Relaxed structures: P63/mmc K3Bi(10-10) on I-42m Cu2HgSiTe4(103)

2 cells of K3Bi(10-10) on 2 of Cu2HgSiTe4(103), with [1-210] along [010]; the film is strained by +0.5% and −0.1% in the plane and +0.1% along its normal. The learned potential PET-MAD placed the film on the substrate, for up to three pairs of terminations. DFT then relaxed up to 6 Å on each side of the interface, with the rest of the substrate held and the rest of the film rigid, and the same atoms of each slab alone.

The interface (20 Bi, 28 Cu, 14 Hg, 60 K, 14 Si and 56 Te atoms), relaxed in r2SCAN+rVV10:
192
Lattice="6.1213 0 0 0 21.8246 0 0 0 64" pbc="T T F"
Te 1.863 9.787 7.365
Te 4.923 20.699 7.365
Te 2.043 5.284 7.84
Te 5.103 16.196 7.84
Cu 3.159 0.348 8.138
Cu 0.099 11.261 8.138
Hg 0.484 7.435 8.454
Hg 3.544 18.347 8.454
Te 1.195 1.51 8.961
Te 4.256 12.423 8.961
Cu 0.477 4.053 9.262
Cu 3.538 14.965 9.262
Si 3.102 10.211 9.507
Si 0.041 21.123 9.507
Te 4.428 8.099 10.098
Te 1.367 19.012 10.098
Cu 2.829 5.99 10.172
Cu 5.889 16.902 10.172
Te 4.631 4.17 10.783
Te 1.57 15.082 10.783
Hg 3.065 1.802 11.117
Hg 0.004 12.715 11.117
Te 1.664 10.469 11.612
Te 4.724 21.381 11.612
Cu 6.104 8.563 11.981
Cu 3.043 19.475 11.981
Te 1.398 6.445 12.258
Te 4.458 17.357 12.258
Si 0 4.408 12.825
Si 3.061 15.321 12.825
Te 1.402 2.365 13.411
Te 4.463 13.277 13.411
Cu 0 0.24 13.652
Cu 3.061 11.152 13.652
Te 4.719 9.243 14.03
Te 1.659 20.155 14.03
Hg 3.061 6.984 14.479
Hg 0 17.896 14.479
Te 4.719 4.725 14.927
Te 1.659 15.637 14.927
Cu 3.061 2.815 15.306
Cu 0 13.727 15.306
Te 4.463 0.69 15.546
Te 1.402 11.602 15.546
Si 0 9.559 16.133
Si 3.061 20.471 16.133
Te 1.402 7.516 16.719
Te 4.463 18.428 16.719
Cu 0 5.391 16.959
Cu 3.061 16.303 16.959
Te 1.659 3.481 17.338
Te 4.719 14.393 17.338
Hg 0 1.222 17.786
Hg 3.061 12.134 17.786
Te 4.719 9.876 18.235
Te 1.659 20.788 18.235
Cu 3.061 7.966 18.613
Cu 0 18.878 18.613
Te 4.463 5.84 18.854
Te 1.402 16.753 18.854
Si 3.061 3.797 19.44
Si 0 14.71 19.44
Te 4.463 1.754 20.027
Te 1.402 12.666 20.027
Cu 0 10.541 20.267
Cu 3.061 21.453 20.267
Te 1.659 8.631 20.646
Te 4.719 19.544 20.646
Hg 0 6.373 21.094
Hg 3.061 17.285 21.094
Te 1.659 4.114 21.542
Te 4.719 15.026 21.542
Cu 0 2.204 21.921
Cu 3.061 13.116 21.921
Te 1.402 0.079 22.161
Te 4.463 10.991 22.161
Si 3.061 8.948 22.748
Si 0 19.86 22.748
Te 4.463 6.905 23.335
Te 1.402 17.817 23.335
Cu 3.061 4.779 23.575
Cu 0 15.692 23.575
Te 4.719 2.87 23.954
Te 1.659 13.782 23.954
Hg 0.087 11.477 24.337
Hg 3.136 0.565 24.37
Te 1.659 9.218 24.87
Te 4.711 20.118 24.882
Cu 6.067 7.344 25.286
Cu 2.986 18.257 25.31
Te 1.404 5.234 25.41
Te 4.477 16.161 25.472
Si 0.03 3.179 26.01
Si 3.108 14.103 26.023
Te 1.236 1.006 26.487
Te 4.434 11.976 26.527
Cu 2.996 9.902 26.937
Cu 6.011 20.689 27.045
Te 4.781 8.137 27.374
Te 1.649 18.877 27.449
Cu 3.435 1.399 27.483
Hg 3.244 5.783 27.535
Cu 0.481 12.198 27.712
Hg 6.083 16.621 27.782
Te 4.762 3.4 28.124
Te 1.729 14.327 28.14
Te 4.348 21.346 28.872
Te 1.599 10.366 29.006
Te 1.007 5.895 29.337
Si 0.187 8.297 29.596
Si 3.072 19.189 29.702
Te 4.315 16.899 29.951
K 1.864 2.409 30.143
K 4.558 13.058 30.187
K 3.26 7.729 30.541
K 6.108 19.472 30.642
K 1.42 15.752 31.561
Bi 5.923 8.72 32.172
Bi 2.666 19.648 32.303
K 4.632 0.645 32.413
K 6.087 4.995 32.421
K 2.778 10.81 32.689
Bi 3.122 3.428 33.66
Bi 3.599 13.951 33.693
K 4.415 17.265 33.912
K 3.046 6.939 34.033
K 0.562 19.913 35.235
K 0.487 13.765 35.265
K 0.204 2.936 35.419
K 0.201 9.196 35.466
K 3.404 1.179 37.166
K 3.404 4.827 37.166
Bi 3.404 8.459 37.166
K 3.404 12.091 37.166
K 3.404 15.74 37.166
Bi 3.404 19.372 37.166
Bi 0.343 3.003 38.937
K 0.343 6.635 38.937
K 0.343 10.283 38.937
Bi 0.343 13.915 38.937
K 0.343 17.547 38.937
K 0.343 21.196 38.937
K 3.404 3.003 40.709
K 3.404 8.459 40.709
K 3.404 13.915 40.709
K 3.404 19.372 40.709
K 0.343 1.179 42.48
K 0.343 4.827 42.48
Bi 0.343 8.459 42.48
K 0.343 12.091 42.48
K 0.343 15.74 42.48
Bi 0.343 19.372 42.48
Bi 3.404 3.003 44.251
K 3.404 6.635 44.251
K 3.404 10.283 44.251
Bi 3.404 13.915 44.251
K 3.404 17.547 44.251
K 3.404 21.196 44.251
K 0.343 3.003 46.023
K 0.343 8.459 46.023
K 0.343 13.915 46.023
K 0.343 19.372 46.023
K 3.404 1.179 47.794
K 3.404 4.827 47.794
Bi 3.404 8.459 47.794
K 3.404 12.091 47.794
K 3.404 15.74 47.794
Bi 3.404 19.372 47.794
Bi 0.343 3.003 49.565
K 0.343 6.635 49.565
K 0.343 10.283 49.565
Bi 0.343 13.915 49.565
K 0.343 17.547 49.565
K 0.343 21.196 49.565
K 3.402 2.998 51.266
K 3.402 13.911 51.266
K 3.405 8.459 51.374
K 3.405 19.371 51.374
K 0.338 1.178 53.066
K 0.33 4.825 53.068
K 0.338 12.09 53.066
K 0.33 15.737 53.068
Bi 0.344 8.459 53.272
Bi 0.344 19.372 53.272
Bi 3.402 3.005 54.761
Bi 3.402 13.918 54.761
K 3.397 6.581 54.871
K 3.406 10.342 54.876
K 3.397 17.493 54.871
K 3.406 21.255 54.876
K 0.345 3.009 56.628
K 0.345 13.921 56.628

The strained slab of P63/mmc K3Bi(10-10) alone (20 Bi and 60 K atoms), relaxed in r2SCAN+rVV10:
80
Lattice="6.1213 0 0 0 21.8246 0 0 0 40.32" pbc="T T F"
K 3.423 8.539 6.9
K 3.413 19.433 6.907
K 0.343 1.178 8.629
K 0.372 4.97 8.632
K 0.359 12.101 8.64
K 0.356 15.879 8.64
Bi 0.362 8.529 8.76
Bi 0.354 19.442 8.768
Bi 3.419 3.074 10.248
Bi 3.423 13.987 10.255
K 3.425 6.703 10.46
K 3.415 10.351 10.462
K 3.416 17.619 10.464
K 3.406 21.266 10.464
K 0.358 3.065 12.127
K 0.358 13.98 12.135
K 0.359 8.518 12.263
K 0.352 19.434 12.264
K 3.418 1.247 13.958
K 3.418 4.896 13.958
Bi 3.418 8.527 13.958
K 3.418 12.159 13.958
K 3.418 15.808 13.958
Bi 3.418 19.44 13.958
Bi 0.357 3.071 15.729
K 0.357 6.703 15.729
K 0.357 10.352 15.729
Bi 0.357 13.984 15.729
K 0.357 17.616 15.729
K 0.357 21.264 15.729
K 3.418 3.071 17.501
K 3.418 8.527 17.501
K 3.418 13.984 17.501
K 3.418 19.44 17.501
K 0.357 1.247 19.272
K 0.357 4.896 19.272
Bi 0.357 8.527 19.272
K 0.357 12.159 19.272
K 0.357 15.808 19.272
Bi 0.357 19.44 19.272
Bi 3.418 3.071 21.043
K 3.418 6.703 21.043
K 3.418 10.352 21.043
Bi 3.418 13.984 21.043
K 3.418 17.616 21.043
K 3.418 21.264 21.043
K 0.357 3.071 22.815
K 0.357 8.527 22.815
K 0.357 13.984 22.815
K 0.357 19.44 22.815
K 3.418 1.247 24.586
K 3.418 4.896 24.586
Bi 3.418 8.527 24.586
K 3.418 12.159 24.586
K 3.418 15.808 24.586
Bi 3.418 19.44 24.586
Bi 0.357 3.071 26.357
K 0.357 6.703 26.357
K 0.357 10.352 26.357
Bi 0.357 13.984 26.357
K 0.357 17.616 26.357
K 0.357 21.264 26.357
K 3.417 3.066 28.058
K 3.417 13.979 28.058
K 3.419 8.527 28.166
K 3.419 19.439 28.166
K 0.352 1.246 29.858
K 0.344 4.893 29.86
K 0.352 12.159 29.858
K 0.344 15.806 29.86
Bi 0.358 8.527 30.064
Bi 0.358 19.44 30.064
Bi 3.416 3.074 31.552
Bi 3.416 13.986 31.552
K 3.412 6.649 31.662
K 3.421 10.411 31.668
K 3.412 17.561 31.662
K 3.421 21.323 31.668
K 0.359 3.077 33.42
K 0.359 13.989 33.42

The interface (20 Bi, 28 Cu, 14 Hg, 60 K, 14 Si and 56 Te atoms), relaxed in r2SCAN+rVV10:
192
Lattice="6.1213 0 0 0 21.8246 0 0 0 64" pbc="T T F"
Te 1.306 1.284 7.05
Te 4.367 12.196 7.05
Te 4.587 8.102 7.866
Te 1.526 19.014 7.866
Si 3.5 10.261 8.187
Si 0.439 21.173 8.187
Te 4.919 4.153 8.687
Te 1.859 15.065 8.687
Hg 3.11 2.075 9.092
Cu 3.493 6.19 9.078
Hg 0.05 12.987 9.092
Cu 0.432 17.103 9.078
Te 1.556 10.506 9.693
Te 4.617 21.419 9.693
Cu 5.99 8.555 9.979
Cu 2.929 19.467 9.979
Te 1.352 6.487 10.328
Te 4.412 17.4 10.328
Si 0.013 4.392 10.876
Si 3.074 15.304 10.876
Te 1.434 2.368 11.43
Te 4.495 13.28 11.43
Cu 6.108 0.267 11.678
Cu 3.048 11.179 11.678
Te 4.694 9.257 12.088
Te 1.633 20.169 12.088
Hg 3.061 6.984 12.524
Hg 0 17.896 12.524
Te 4.719 4.725 12.973
Te 1.659 15.637 12.973
Cu 3.061 2.815 13.351
Cu 0 13.727 13.351
Te 4.463 0.69 13.592
Te 1.402 11.602 13.592
Si 0 9.559 14.178
Si 3.061 20.471 14.178
Te 1.402 7.516 14.765
Te 4.463 18.428 14.765
Cu 0 5.391 15.005
Cu 3.061 16.303 15.005
Te 1.659 3.481 15.384
Te 4.719 14.393 15.384
Hg 0 1.222 15.832
Hg 3.061 12.134 15.832
Te 4.719 9.876 16.28
Te 1.659 20.788 16.28
Cu 3.061 7.966 16.659
Cu 0 18.878 16.659
Te 4.463 5.84 16.899
Te 1.402 16.753 16.899
Si 3.061 3.797 17.486
Si 0 14.71 17.486
Te 4.463 1.754 18.073
Te 1.402 12.666 18.073
Cu 0 10.541 18.313
Cu 3.061 21.453 18.313
Te 1.659 8.631 18.692
Te 4.719 19.544 18.692
Hg 0 6.373 19.14
Hg 3.061 17.285 19.14
Te 1.659 4.114 19.588
Te 4.719 15.026 19.588
Cu 0 2.204 19.967
Cu 3.061 13.116 19.967
Te 1.402 0.079 20.207
Te 4.463 10.991 20.207
Si 3.061 8.948 20.794
Si 0 19.86 20.794
Te 4.463 6.905 21.381
Te 1.402 17.817 21.381
Cu 3.061 4.779 21.621
Cu 0 15.692 21.621
Te 4.719 2.87 22
Te 1.659 13.782 22
Hg 3.061 0.611 22.448
Hg 0 11.523 22.448
Te 1.659 9.264 22.896
Te 4.719 20.177 22.896
Cu 0 7.355 23.275
Cu 3.061 18.267 23.275
Te 1.402 5.229 23.515
Te 4.463 16.142 23.515
Si 0 3.186 24.102
Si 3.061 14.099 24.102
Te 1.401 1.143 24.69
Te 4.501 12.087 24.694
Cu 3.067 9.97 24.938
Cu 6.049 20.876 24.998
Te 4.764 8.065 25.308
Te 1.614 18.955 25.287
Hg 3.22 5.756 25.606
Hg 0.016 16.671 25.738
Te 4.734 3.459 26.217
Te 1.606 14.341 26.193
Cu 2.885 1.675 26.713
Cu 5.921 12.47 26.84
Te 1.429 10.408 26.887
Te 4.327 21.328 26.878
Si 0.066 8.29 27.448
Si 2.958 19.206 27.439
Cu 0.675 3.988 27.551
Cu 3.635 14.862 27.55
Te 1.625 6.305 27.917
Te 4.458 17.224 27.975
Hg 4.132 10.859 28.071
Hg 0.428 0.056 28.526
Te 1.865 2.319 28.978
Te 5.011 13.492 29.096
Te 4.862 8.449 29.637
Te 1.521 19.435 29.585
Cu 3.026 6.707 30.02
K 1.775 15.723 30.037
Cu 5.586 17.913 30.187
K 1.243 11.076 30.349
K 6.111 4.932 30.564
K 4.388 20.697 31.389
K 3.312 2.292 32.206
Bi 4.464 16.979 32.285
Bi 3.23 5.862 32.398
K 4.213 13.176 32.45
K 0.463 8.241 32.986
K 1.217 18.979 33.25
Bi 0.579 0.64 33.861
Bi 0.991 11.71 33.944
K 1.065 15.269 34.101
K 0.442 4.269 34.246
K 3.73 0.349 35.608
K 3.977 11.149 35.59
K 3.765 6.416 35.717
K 3.994 17.202 35.717
K 0.815 2.287 37.465
Bi 0.815 5.919 37.465
K 0.815 9.551 37.465
K 0.815 13.199 37.465
Bi 0.815 16.831 37.465
K 0.815 20.463 37.465
Bi 3.876 0.463 39.236
K 3.876 4.095 39.236
K 3.876 7.743 39.236
Bi 3.876 11.375 39.236
K 3.876 15.007 39.236
K 3.876 18.655 39.236
K 0.815 0.463 41.008
K 0.815 5.919 41.008
K 0.815 11.375 41.008
K 0.815 16.831 41.008
K 3.876 2.287 42.779
Bi 3.876 5.919 42.779
K 3.876 9.551 42.779
K 3.876 13.199 42.779
Bi 3.876 16.831 42.779
K 3.876 20.463 42.779
Bi 0.815 0.463 44.55
K 0.815 4.095 44.55
K 0.815 7.743 44.55
Bi 0.815 11.375 44.55
K 0.815 15.007 44.55
K 0.815 18.655 44.55
K 3.876 0.463 46.322
K 3.876 5.919 46.322
K 3.876 11.375 46.322
K 3.876 16.831 46.322
K 0.815 2.287 48.093
Bi 0.815 5.919 48.093
K 0.815 9.551 48.093
K 0.815 13.199 48.093
Bi 0.815 16.831 48.093
K 0.815 20.463 48.093
Bi 3.876 0.463 49.864
K 3.876 4.095 49.864
K 3.876 7.743 49.864
Bi 3.876 11.375 49.864
K 3.876 15.007 49.864
K 3.876 18.655 49.864
K 0.814 0.458 51.565
K 0.814 11.37 51.565
K 0.816 5.919 51.673
K 0.816 16.831 51.673
K 3.863 2.285 53.367
K 3.871 9.55 53.365
K 3.863 13.197 53.367
K 3.871 20.463 53.365
Bi 3.877 5.919 53.572
Bi 3.877 16.831 53.572
Bi 0.814 0.465 55.06
Bi 0.814 11.377 55.06
K 0.809 4.041 55.17
K 0.818 7.802 55.175
K 0.809 14.953 55.17
K 0.818 18.715 55.175
K 3.877 0.469 56.927
K 3.877 11.381 56.927
